Relaxed structures from a DFT study of these cases:
- an O vacancy with added NH near the interface of amorphous Al2O3 on amorphous InGaZnO4
- an O vacancy near the interface of amorphous Al2O3 on amorphous InGaZnO4

They can include metastable forms and reference structures, such as a clean host or a free molecule. Learned potentials proposed many of the starting structures, and made any amorphous part.

A periodic cell (Al52Ga20HIn20NO157Zn20, charge +2), relaxed in HSE06:
271
Lattice="11 0 0 0 11 0 0 0 25.6374" pbc="T T T"
O 0.321 9.892 0.232
Ga 8.352 3.744 0.279
O 7.569 9.499 0.276
In 2.562 3.881 0.491
Zn 3.567 0.555 0.722
O 5.745 7.182 0.739
Zn 7.034 0.315 0.765
Ga 5.786 5.288 1.033
In 9.435 9.073 0.986
O 9.017 5.299 1.116
In 3.619 7.513 1.103
O 1.446 7.702 1.148
O 5.856 3.247 1.178
In 0.009 6.116 1.165
O 3.895 5.297 1.411
O 9.064 2.619 1.593
Zn 10.981 2.864 1.571
O 0.425 0.946 1.694
O 3.128 2.207 1.738
O 3.442 9.827 1.7
Zn 1.526 9.636 1.81
O 0.95 4.41 2.169
O 9.666 7.574 2.471
O 6.266 0.566 2.599
O 8.865 10.449 2.553
Ga 5.863 2.315 2.695
O 6.324 5.43 2.933
Zn 8.538 5.918 2.93
Ga 10.408 0.274 3.042
O 4.216 7.535 3.148
Zn 4.254 4.829 3.302
Ga 2.843 2.027 3.531
Zn 9.009 2.884 3.484
O 0.466 9.723 3.488
In 4.253 9.751 3.625
H 6.877 4.054 3.73
O 0.936 6.645 3.691
O 7.102 3.109 3.949
Ga 10.725 7.995 3.924
O 4.581 2.851 3.964
O 9.767 4.616 4.035
Ga 0.859 4.782 4.052
O 2.985 0.358 4.24
In 7.521 10.75 4.227
Zn 2.718 7.06 4.331
In 6.048 7.142 4.274
O 6.11 9.23 4.316
O 9.962 1.424 4.371
O 1.515 2.931 4.413
O 2.929 5.143 4.63
O 8.02 6.743 4.902
Zn 1.603 10.173 5.029
O 2.954 8.799 5.143
Ga 5.629 2.497 5.632
O 6.549 0.928 5.75
Zn 0.136 2.354 5.694
O 10.603 8.076 5.716
O 8.733 10.121 5.815
In 8.989 5.02 5.916
O 0.551 4.863 6.033
O 4.987 6.801 6.042
In 2.575 4.009 6.37
O 6.27 4.069 6.478
O 4.036 2.337 6.568
In 8.636 8.169 6.587
Zn 0.351 6.615 6.818
O 0.952 10.67 6.778
In 3.957 8.312 6.927
Zn 2.764 0.867 7.101
O 9.808 2.27 7.146
In 9.86 0.157 7.24
O 1.466 2.433 7.212
N 7.553 4.144 7.159
O 4.221 10.375 7.3
Zn 5.311 5.523 7.423
O 9.412 6.371 7.493
O 1.857 7.633 7.596
In 6.385 10.824 7.611
O 6.926 8.745 7.687
Ga 0.956 9.219 7.938
O 3.752 4.502 8.015
In 8.023 2.486 8.434
O 10.199 9.008 8.447
O 8.263 0.312 8.534
Ga 4.303 2.729 8.517
O 5.976 1.879 8.557
In 0.156 2.994 8.784
Zn 8.157 5.508 8.86
O 4.269 8.268 9.019
O 3.303 1.124 9.088
O 6.022 5.944 9.211
Ga 3.922 10.19 9.226
O 10.857 0.945 9.385
O 2.038 9.71 9.379
O 9.3 3.887 9.497
Zn 2.275 7.551 9.603
In 6.337 8.17 9.631
O 5.695 10.381 9.812
Zn 1.613 0.505 10.034
O 1.55 3.872 10.007
Ga 9.942 7.951 10.022
O 8.247 7.143 10.14
O 4.461 3.403 10.336
O 0.451 6.962 10.343
Ga 4.722 5.252 10.391
Zn 6.008 1.31 10.503
In 9.329 0.245 10.623
O 7.925 1.779 10.659
O 3.245 6.398 10.748
Ga 2.793 3.025 11.164
O 9.727 9.342 11.282
O 2.09 1.408 11.624
In 9.076 3.177 11.622
In 1.141 5.35 11.589
O 3.413 9.341 11.841
O 5.436 5.919 12
Zn 7.498 6.431 11.973
Ga 4.24 7.506 11.988
O 5.926 8.451 11.973
O 5.226 1.213 12.24
O 10.881 3.714 12.253
Zn 5.018 10.322 12.408
O 10.085 1.007 12.526
O 2.805 4.268 12.479
O 8.063 4.706 12.461
Ga 0.892 1.222 12.989
Ga 9.814 8.911 13.095
O 8.295 7.795 13.243
Ga 2.297 9.104 13.322
O 0.553 8.267 13.408
Zn 4.313 4.883 13.456
O 3.274 7.346 13.513
O 0.572 5.618 13.62
Ga 5.941 2.034 13.684
O 7.801 2.224 13.75
Ga 6.688 8.459 13.826
O 1.513 10.741 13.88
O 5.856 3.836 13.999
Al 0.027 4.009 14.07
Al 7.715 4.108 14.087
O 6.244 10.208 14.089
O 0.888 2.466 14.288
Al 0.64 6.976 14.645
O 9.509 9.985 14.55
In 9.267 1.098 14.773
O 9.403 3.859 14.847
O 7.435 5.606 15.079
O 3.087 9.234 15.1
Al 3.63 7.513 15.338
O 5.728 7.628 15.253
O 5.325 1.47 15.376
O 4.121 5.702 15.352
O 10.185 7.259 15.58
Al 1.92 10.442 15.637
O 1.964 6.769 15.737
Al 6.172 10.949 15.698
O 3.057 3.395 15.801
Al 5.809 5.726 15.873
Al 1.374 2.512 16.046
O 0.663 4.259 16.017
Al 9.821 9.002 16.018
Al 2.439 5.044 16.079
Al 8.634 6.508 16.068
O 7.822 0.329 16.225
O 2.219 0.999 16.298
O 10.492 1.885 16.411
Al 4.588 2.777 16.411
O 8.185 8.277 16.353
O 0.447 9.677 16.378
Al 9.797 3.579 16.665
O 5.735 4.122 16.792
O 5.527 9.766 16.823
Al 6.52 8.243 16.962
O 8.071 2.827 17.248
O 8.933 5.162 17.211
O 3.946 7.674 17.296
O 6.656 6.416 17.394
Al 7.278 4.34 17.634
O 2.721 10.176 17.702
Al 7.913 1.168 17.783
O 2.504 5.213 17.846
O 4.289 1.942 17.925
Al 4.177 9.318 17.863
O 1.522 2.582 18.049
Al 2.629 1.06 18.138
Al 0.973 9.592 18.091
Al 2.726 6.876 18.337
O 10.328 3.522 18.493
O 1.376 7.957 18.574
O 10.203 9.108 18.606
O 6.498 0.56 18.662
Al 10.899 1.805 18.692
Al 1.165 4.305 18.661
O 6.756 8.514 18.738
O 9.338 0.833 18.768
O 0.876 0.213 18.856
O 0.138 5.749 18.941
Al 9.466 5.057 19.218
Al 7.218 6.799 19.169
O 7.464 4.753 19.345
O 8.955 6.838 19.341
Al 10.703 7.451 19.299
Al 5.119 1.532 19.471
O 4.563 9.362 19.647
Al 9.499 10.325 19.678
Al 6.397 9.991 19.802
O 3.347 0.904 19.894
O 3.479 6.743 19.939
O 1.931 4.232 20.345
O 5.969 6.407 20.382
O 0.479 1.923 20.477
O 5.974 2.821 20.484
O 8.008 10.196 20.528
Al 1.003 0.203 20.741
Al 4.859 7.784 20.738
Al 6.169 4.641 20.802
O 5.578 0.372 20.892
O 9.775 4.706 20.949
O 2.105 9.769 20.891
O 0.112 7.493 21.028
Al 3.789 10.503 20.957
Al 2.975 5.486 21.063
O 10.463 10.393 21.11
Al 1.349 3.006 21.486
O 6.209 8.803 21.483
O 4.399 4.605 21.692
Al 6.594 1.672 21.826
Al 0.067 5.784 21.798
Al 1.688 8.165 21.776
O 3.637 8.198 22.031
O 1.833 6.279 22.146
Al 7.611 9.628 22.147
O 8.263 2.351 22.259
O 7.206 4.864 22.321
Al 8.886 4.189 22.39
O 2.722 2.456 22.534
O 1.028 0.464 22.573
O 0.471 3.987 22.625
O 3.913 10.929 22.792
Al 4.166 3.379 22.945
Al 10.638 10.228 22.881
O 7.022 0.116 23.038
O 9.081 9.077 23.008
O 9.808 5.925 23.101
O 5.612 2.374 23.169
Al 2.508 0.845 23.322
O 0.801 8.846 23.29
Al 6.63 5.779 23.722
O 5.076 6.457 23.737
Al 4.185 7.917 23.653
Al 9.319 7.457 23.759
Al 5.391 10.838 23.786
Al 8.701 1.694 23.856
O 10.013 0.522 24.205
O 9.352 3.526 24.209
O 7.626 7.178 24.241
Al 0.133 3.942 24.308
O 5.386 9.13 24.292
O 4.086 3.476 24.726
O 2.882 8.047 24.812
O 2.2 0.533 24.994
Al 5.73 2.61 25.045
Al 1.085 8.373 25.011
O 6.759 4.63 25.115
O 7.523 1.968 25.18
O 1.044 5.129 25.223
O 10.319 7.64 25.227
Al 6.576 8.221 25.233
O 5.245 0.789 25.317
O 0.64 2.574 25.316
Al 0.472 0.729 25.465

A periodic cell (Al52Ga20HIn20NO157Zn20, charge +2), relaxed in HSE06:
271
Lattice="11 0 0 0 11 0 0 0 25.6374" pbc="T T T"
Ga 8.371 3.727 0.281
O 7.565 9.456 0.251
O 0.299 9.874 0.25
In 2.604 3.915 0.454
Zn 6.966 0.252 0.654
Zn 3.561 0.526 0.684
O 5.718 7.172 0.699
Ga 5.804 5.292 1.028
In 9.417 9.062 1.008
O 8.976 5.3 1.127
In 3.598 7.484 1.09
O 1.419 7.672 1.144
O 5.875 3.217 1.174
In 10.957 6.114 1.157
O 3.917 5.272 1.43
O 9.19 2.624 1.543
Zn 0.103 2.857 1.55
O 3.397 9.796 1.644
O 0.474 0.927 1.722
O 3.087 2.211 1.662
Zn 1.498 9.598 1.833
O 0.938 4.465 2.193
O 6.016 0.384 2.429
O 9.636 7.563 2.512
O 8.859 10.552 2.473
Ga 5.888 2.193 2.624
O 6.34 5.447 2.899
Zn 8.464 5.846 2.958
Ga 10.43 0.259 3.06
O 4.201 7.553 3.116
Zn 4.421 4.746 3.329
Ga 2.805 2 3.443
Zn 9.168 2.887 3.425
O 0.454 9.706 3.528
In 4.262 9.763 3.542
O 7.356 2.324 3.798
O 0.958 6.704 3.751
O 4.602 2.717 3.896
Ga 1.098 4.854 4.032
Ga 10.685 8 3.971
In 7.378 10.76 4.038
O 2.977 0.347 4.161
O 9.625 4.597 4.161
Zn 2.755 7.1 4.319
In 5.992 7.118 4.277
O 6.082 9.178 4.252
O 1.596 2.986 4.391
O 10.163 1.4 4.473
H 7.122 2.915 4.577
O 3.052 5.165 4.6
O 7.96 6.8 4.945
Zn 1.651 10.207 5.057
O 2.979 8.816 5.157
O 8.693 10.065 5.499
Ga 5.297 2.152 5.609
O 6.295 0.661 5.699
Zn 0.192 2.826 5.738
O 6.389 3.661 5.697
O 10.543 8.098 5.779
O 0.733 4.941 5.987
In 8.744 5.051 5.965
O 5.04 6.795 6.132
In 2.694 4.125 6.447
In 9.743 0.513 6.479
In 8.565 8.213 6.538
O 3.858 2.277 6.657
Zn 0.298 6.628 6.826
O 0.831 10.759 6.751
N 7.087 4.155 6.898
O 9.689 2.59 6.96
In 3.912 8.299 6.959
Zn 2.516 0.943 7.291
O 1.404 2.638 7.321
O 4.129 10.379 7.342
Zn 5.673 5.482 7.426
O 9.331 6.35 7.513
O 1.736 7.74 7.649
In 6.32 10.788 7.612
O 7.007 8.778 7.783
O 4.027 4.514 7.973
Ga 0.827 9.351 7.993
O 8.347 0.458 8.077
In 7.94 2.624 8.292
O 5.983 1.869 8.563
Ga 4.328 2.732 8.602
O 10.136 9.143 8.702
In 0.094 3.114 8.889
O 4.269 8.296 9.042
O 3.296 1.166 9.163
Zn 8.39 5.666 9.178
Ga 3.898 10.21 9.242
O 6.193 5.99 9.305
O 9.182 3.92 9.412
O 1.994 9.79 9.398
O 10.935 1.137 9.511
Zn 2.284 7.583 9.614
In 6.347 8.181 9.714
O 5.728 10.391 9.767
O 1.573 3.976 10.037
In 9.32 10.986 9.952
Zn 1.622 0.544 10.183
Ga 10.024 8.022 10.238
O 8.332 7.233 10.33
O 4.471 3.464 10.38
Ga 4.818 5.299 10.416
O 0.496 6.981 10.424
Zn 6.134 1.238 10.523
O 8.066 1.563 10.526
O 3.341 6.444 10.718
Ga 2.799 3.105 11.207
O 9.779 9.497 11.36
O 2.124 1.493 11.724
In 1.092 5.355 11.652
O 3.393 9.383 11.849
In 9.065 2.771 11.884
Ga 4.25 7.541 11.992
O 5.911 8.515 11.966
O 5.492 5.958 12.057
Zn 7.585 6.345 12.101
O 5.255 1.235 12.212
O 10.832 3.704 12.25
O 8.09 4.555 12.419
O 2.792 4.353 12.519
Zn 4.978 10.359 12.462
O 10.102 1.077 12.848
Ga 0.927 1.283 13.096
Ga 9.808 9.04 13.169
O 8.315 7.838 13.26
Ga 2.288 9.121 13.342
O 0.537 8.305 13.44
Zn 4.319 4.943 13.471
O 3.275 7.367 13.509
Ga 5.906 2.06 13.684
O 7.77 2.203 13.74
O 0.484 5.644 13.656
Ga 6.695 8.486 13.815
O 1.554 10.771 13.916
O 5.848 3.859 14.02
Al 0.001 4.011 14.062
Al 7.715 4.095 14.086
O 6.227 10.228 14.094
O 0.998 2.581 14.336
Al 0.613 7.008 14.677
O 9.501 9.975 14.69
In 9.287 1.094 14.853
O 9.401 3.799 14.866
O 7.465 5.62 15.05
O 3.128 9.253 15.102
O 5.743 7.641 15.242
Al 3.645 7.531 15.338
O 5.301 1.484 15.369
O 4.134 5.729 15.366
O 1.973 6.79 15.725
O 10.201 7.265 15.671
Al 1.971 10.463 15.662
Al 6.161 10.969 15.699
O 3.071 3.439 15.845
Al 5.832 5.728 15.855
Al 1.406 2.555 16.092
O 0.654 4.293 16.114
Al 2.441 5.078 16.104
Al 8.628 6.527 16.095
O 7.794 0.368 16.24
Al 9.848 8.997 16.159
O 2.252 1.031 16.312
Al 4.597 2.798 16.421
O 8.183 8.281 16.393
O 0.511 9.674 16.381
O 10.537 1.897 16.475
Al 9.829 3.597 16.689
O 5.76 4.128 16.78
O 5.535 9.778 16.822
Al 6.514 8.248 16.958
O 8.93 5.162 17.214
O 8.085 2.829 17.274
O 3.955 7.691 17.304
O 6.665 6.417 17.38
Al 7.288 4.34 17.639
O 2.751 10.2 17.706
Al 7.899 1.178 17.805
O 4.312 1.963 17.936
O 2.519 5.242 17.868
Al 4.199 9.331 17.872
Al 2.652 1.085 18.146
O 1.545 2.596 18.073
Al 1.015 9.605 18.085
Al 2.74 6.899 18.354
O 10.332 3.531 18.516
O 10.182 9.107 18.51
Al 1.158 4.324 18.644
O 1.386 7.977 18.594
O 6.492 0.554 18.674
Al 10.899 1.806 18.658
O 6.729 8.51 18.741
O 0.875 0.213 18.848
O 9.335 0.826 18.761
O 0.129 5.767 18.916
Al 9.466 5.069 19.217
Al 7.212 6.802 19.166
O 7.465 4.767 19.346
O 8.951 6.854 19.337
Al 10.703 7.457 19.28
Al 5.128 1.536 19.481
Al 9.498 10.309 19.646
O 4.559 9.37 19.657
Al 6.392 9.989 19.809
O 3.358 0.915 19.894
O 3.483 6.754 19.954
O 1.909 4.249 20.343
O 5.971 6.411 20.387
O 0.468 1.919 20.464
O 5.993 2.824 20.476
O 8.014 10.176 20.512
Al 0.986 0.202 20.727
Al 4.86 7.787 20.748
Al 6.172 4.643 20.797
O 5.586 0.377 20.902
O 9.777 4.719 20.944
O 2.097 9.774 20.879
Al 3.777 10.506 20.949
O 0.112 7.497 21.012
Al 2.969 5.487 21.06
O 10.463 10.356 21.08
Al 1.334 3.007 21.468
O 6.206 8.809 21.486
O 4.394 4.595 21.67
Al 6.612 1.675 21.819
Al 0.067 5.79 21.793
Al 1.684 8.17 21.77
O 3.627 8.211 22.03
O 1.829 6.283 22.147
Al 7.616 9.625 22.138
O 8.28 2.345 22.257
O 7.211 4.852 22.314
Al 8.898 4.191 22.387
O 2.709 2.454 22.524
O 1.004 0.462 22.552
O 0.46 3.981 22.619
O 3.891 10.933 22.768
Al 4.167 3.365 22.917
Al 10.63 10.217 22.864
O 7.028 0.11 23.032
O 9.079 9.068 22.998
O 5.624 2.381 23.148
O 9.808 5.925 23.095
Al 2.483 0.838 23.306
O 0.792 8.842 23.289
Al 4.167 7.907 23.649
Al 6.619 5.76 23.709
O 5.071 6.453 23.704
Al 5.376 10.831 23.738
Al 9.307 7.451 23.755
Al 8.712 1.687 23.856
O 10.011 0.503 24.2
O 9.357 3.519 24.209
O 7.614 7.159 24.22
Al 0.14 3.909 24.303
O 5.367 9.13 24.275
O 4.103 3.491 24.694
O 2.859 8.01 24.802
O 2.182 0.482 24.969
Al 5.743 2.623 25.022
Al 1.068 8.364 25.012
O 6.752 4.607 25.103
O 7.53 1.955 25.181
O 1.028 5.1 25.235
O 10.297 7.631 25.23
Al 6.557 8.201 25.201
O 5.224 0.796 25.255
O 0.659 2.537 25.291
Al 0.469 0.7 25.471

A periodic cell (Al52Ga20HIn20NO157Zn20, charge +1, net moment 1 μB), relaxed in HSE06:
271
Lattice="11 0 0 0 11 0 0 0 25.6374" pbc="T T T"
O 7.572 9.467 0.245
O 0.245 9.914 0.246
Ga 8.283 3.728 0.294
In 2.582 3.962 0.48
Zn 6.871 0.222 0.649
Zn 3.538 0.551 0.651
O 5.71 7.191 0.656
O 8.985 5.31 1.035
Ga 5.682 5.31 1.071
In 10.95 6.136 1.108
In 3.577 7.528 1.062
O 1.384 7.711 1.111
In 9.398 9.079 1.081
O 5.861 3.24 1.187
O 3.832 5.405 1.297
O 3.075 2.225 1.618
Zn 10.951 2.889 1.616
O 3.334 9.816 1.567
O 0.37 0.965 1.74
O 9.037 2.688 1.652
Zn 1.461 9.644 1.82
O 0.885 4.479 2.179
O 5.78 0.317 2.302
O 9.655 7.503 2.529
Ga 5.814 2.117 2.579
O 8.808 10.54 2.571
O 6.39 5.575 2.892
Zn 8.457 5.74 2.871
Ga 10.378 0.301 3.119
O 4.327 7.731 3.059
Ga 2.87 2.025 3.409
In 4.304 9.909 3.43
O 0.409 9.715 3.487
Zn 8.833 2.833 3.561
O 1.121 6.723 3.73
O 7.119 2.061 3.898
O 4.617 2.695 3.902
Ga 1.357 4.872 3.941
Ga 10.773 7.953 3.94
Zn 5.01 4.687 4.002
O 2.931 0.361 4.112
In 6.077 7.393 4.231
O 1.66 2.989 4.346
O 9.209 4.559 4.281
Zn 2.952 7.116 4.292
In 7.462 10.927 4.258
O 6.064 9.441 4.393
O 10.082 1.451 4.527
O 3.213 5.159 4.562
Zn 1.621 10.19 4.991
O 7.869 6.98 5.144
O 2.99 8.864 5.105
Ga 5.732 2.371 5.528
Zn 0.08 2.88 5.636
O 6.122 4.223 5.689
O 10.647 8.07 5.734
O 8.794 10.101 5.666
O 0.806 4.831 5.834
In 8.213 5.091 5.976
O 4.959 6.9 5.983
O 6.66 0.896 6.057
In 2.732 3.903 6.269
O 4.138 2.256 6.564
Zn 0.352 6.499 6.646
In 9.827 0.477 6.741
In 8.737 8.249 6.691
O 0.881 10.686 6.731
In 3.875 8.355 6.914
Zn 2.753 0.849 7.096
O 1.479 2.429 7.131
O 9.761 2.535 7.136
Zn 5.287 5.462 7.191
O 4.202 10.384 7.345
O 9.489 6.234 7.389
O 1.799 7.63 7.564
O 7.047 8.789 7.834
In 6.426 10.815 7.782
N 7.544 4.405 7.894
Ga 0.846 9.222 7.868
O 3.841 4.434 7.96
O 8.472 0.364 8.42
Ga 4.357 2.671 8.512
H 6.953 5.003 8.531
O 10.148 8.896 8.491
In 8.122 2.483 8.604
O 6.054 1.901 8.652
In 0.323 2.93 8.795
O 4.241 8.279 9.029
O 3.302 1.128 9.105
Zn 9.142 5.534 9.136
O 5.816 6.002 9.107
Ga 3.9 10.168 9.235
O 1.978 9.67 9.336
O 10.981 0.991 9.468
Zn 2.219 7.519 9.529
In 6.309 8.039 9.61
O 9.57 3.771 9.693
O 5.669 10.404 9.874
O 1.661 3.869 10.031
Zn 1.675 0.427 10.116
Ga 9.97 7.974 10.101
O 8.328 7.029 10.185
O 4.485 3.396 10.335
Ga 4.631 5.253 10.311
O 0.37 6.816 10.308
In 9.39 0.178 10.451
Zn 6.015 1.349 10.556
O 7.975 1.704 10.68
O 3.164 6.398 10.748
Ga 2.855 2.985 11.195
O 9.755 9.355 11.319
In 1.178 5.299 11.614
O 2.156 1.376 11.681
In 9.166 2.981 11.796
O 3.402 9.346 11.817
O 5.422 5.908 11.924
Ga 4.218 7.504 11.946
O 5.917 8.431 11.944
Zn 7.519 6.337 11.965
O 5.218 1.223 12.268
O 10.974 3.65 12.317
Zn 5.048 10.312 12.326
O 8.126 4.623 12.449
O 10.092 0.992 12.53
O 2.841 4.228 12.519
Ga 0.901 1.229 12.995
Ga 9.808 8.907 13.13
O 8.294 7.774 13.224
Ga 2.305 9.107 13.314
Zn 4.364 4.889 13.418
O 0.555 8.26 13.405
O 3.286 7.351 13.494
O 0.572 5.614 13.631
Ga 5.959 2.03 13.698
O 7.829 2.197 13.758
Ga 6.679 8.44 13.785
O 1.508 10.729 13.881
O 5.893 3.836 13.994
Al 0.07 3.998 14.116
Al 7.744 4.097 14.088
O 6.253 10.193 14.06
O 0.863 2.413 14.347
Al 0.643 6.978 14.648
O 9.514 9.966 14.592
In 9.3 1.071 14.801
O 9.42 3.829 14.861
O 7.452 5.604 15.057
O 3.101 9.229 15.09
O 5.731 7.613 15.228
O 4.13 5.691 15.33
Al 3.643 7.506 15.319
O 5.336 1.46 15.377
O 10.194 7.253 15.599
Al 1.934 10.435 15.631
O 1.979 6.765 15.726
Al 6.177 10.927 15.671
O 3.064 3.387 15.801
Al 5.818 5.709 15.847
O 0.679 4.256 16.011
Al 1.392 2.506 16.076
Al 2.457 5.04 16.069
Al 8.635 6.504 16.067
Al 9.829 8.989 16.075
O 7.817 0.32 16.217
O 2.233 0.989 16.301
Al 4.589 2.763 16.411
O 8.182 8.262 16.357
O 0.468 9.667 16.368
O 10.492 1.873 16.472
Al 9.779 3.565 16.678
O 5.735 4.111 16.774
O 5.523 9.75 16.792
Al 6.511 8.227 16.942
O 8.055 2.816 17.248
O 8.918 5.149 17.2
O 3.949 7.661 17.283
O 6.649 6.4 17.373
Al 7.266 4.334 17.632
O 2.725 10.164 17.695
Al 7.885 1.155 17.778
O 2.5 5.208 17.84
Al 4.182 9.307 17.846
O 4.28 1.939 17.922
O 1.522 2.585 18.039
Al 2.623 1.051 18.139
Al 0.986 9.587 18.079
Al 2.721 6.872 18.327
O 10.314 3.521 18.489
O 10.181 9.1 18.542
O 6.47 0.54 18.642
Al 10.875 1.793 18.642
O 1.365 7.948 18.554
Al 1.148 4.305 18.651
O 6.728 8.502 18.717
O 0.862 0.212 18.822
O 9.313 0.817 18.751
O 0.114 5.749 18.896
Al 9.45 5.059 19.213
Al 7.198 6.792 19.157
O 7.455 4.756 19.336
O 8.938 6.842 19.319
Al 10.691 7.444 19.273
Al 5.103 1.519 19.467
O 4.54 9.351 19.629
Al 9.472 10.303 19.646
Al 6.367 9.975 19.794
O 3.328 0.892 19.878
O 3.455 6.738 19.934
O 1.88 4.242 20.342
O 0.447 1.925 20.434
O 5.97 2.815 20.447
O 5.944 6.399 20.357
O 7.984 10.175 20.498
Al 0.963 0.206 20.711
Al 4.835 7.773 20.736
Al 6.141 4.634 20.795
O 2.054 9.764 20.846
O 5.557 0.365 20.876
O 9.758 4.718 20.941
Al 3.742 10.478 20.938
O 0.096 7.487 20.999
Al 2.942 5.483 21.056
O 10.434 10.377 21.075
Al 1.294 3.001 21.475
O 6.186 8.8 21.452
O 4.367 4.585 21.645
Al 6.586 1.676 21.805
Al 0.045 5.79 21.806
Al 1.65 8.179 21.769
O 3.603 8.243 22.001
O 1.812 6.287 22.143
Al 7.583 9.626 22.126
O 8.249 2.351 22.235
O 7.178 4.863 22.304
Al 8.861 4.201 22.387
O 0.984 0.481 22.521
O 2.682 2.461 22.506
O 0.426 3.978 22.627
O 3.851 10.936 22.748
Al 4.135 3.371 22.914
Al 10.595 10.248 22.862
O 6.988 0.117 22.997
O 9.047 9.081 22.98
O 5.601 2.402 23.12
O 9.784 5.946 23.088
Al 2.451 0.854 23.3
O 0.754 8.868 23.272
O 5.032 6.469 23.617
Al 4.144 7.932 23.629
Al 6.574 5.767 23.711
Al 5.343 10.848 23.712
Al 8.681 1.717 23.849
Al 9.277 7.471 23.756
O 9.978 0.529 24.17
O 9.299 3.539 24.189
O 7.582 7.168 24.191
O 5.366 9.145 24.244
Al 0.085 3.919 24.317
O 4.06 3.486 24.681
O 2.827 8.068 24.762
O 2.117 0.536 24.958
Al 5.712 2.661 25.015
Al 1.035 8.411 25.006
O 6.678 4.61 25.096
O 5.184 0.825 25.201
O 7.496 1.962 25.172
O 1.004 5.114 25.204
O 10.259 7.673 25.227
Al 6.556 8.222 25.189
O 0.536 2.564 25.341
Al 0.412 0.741 25.496
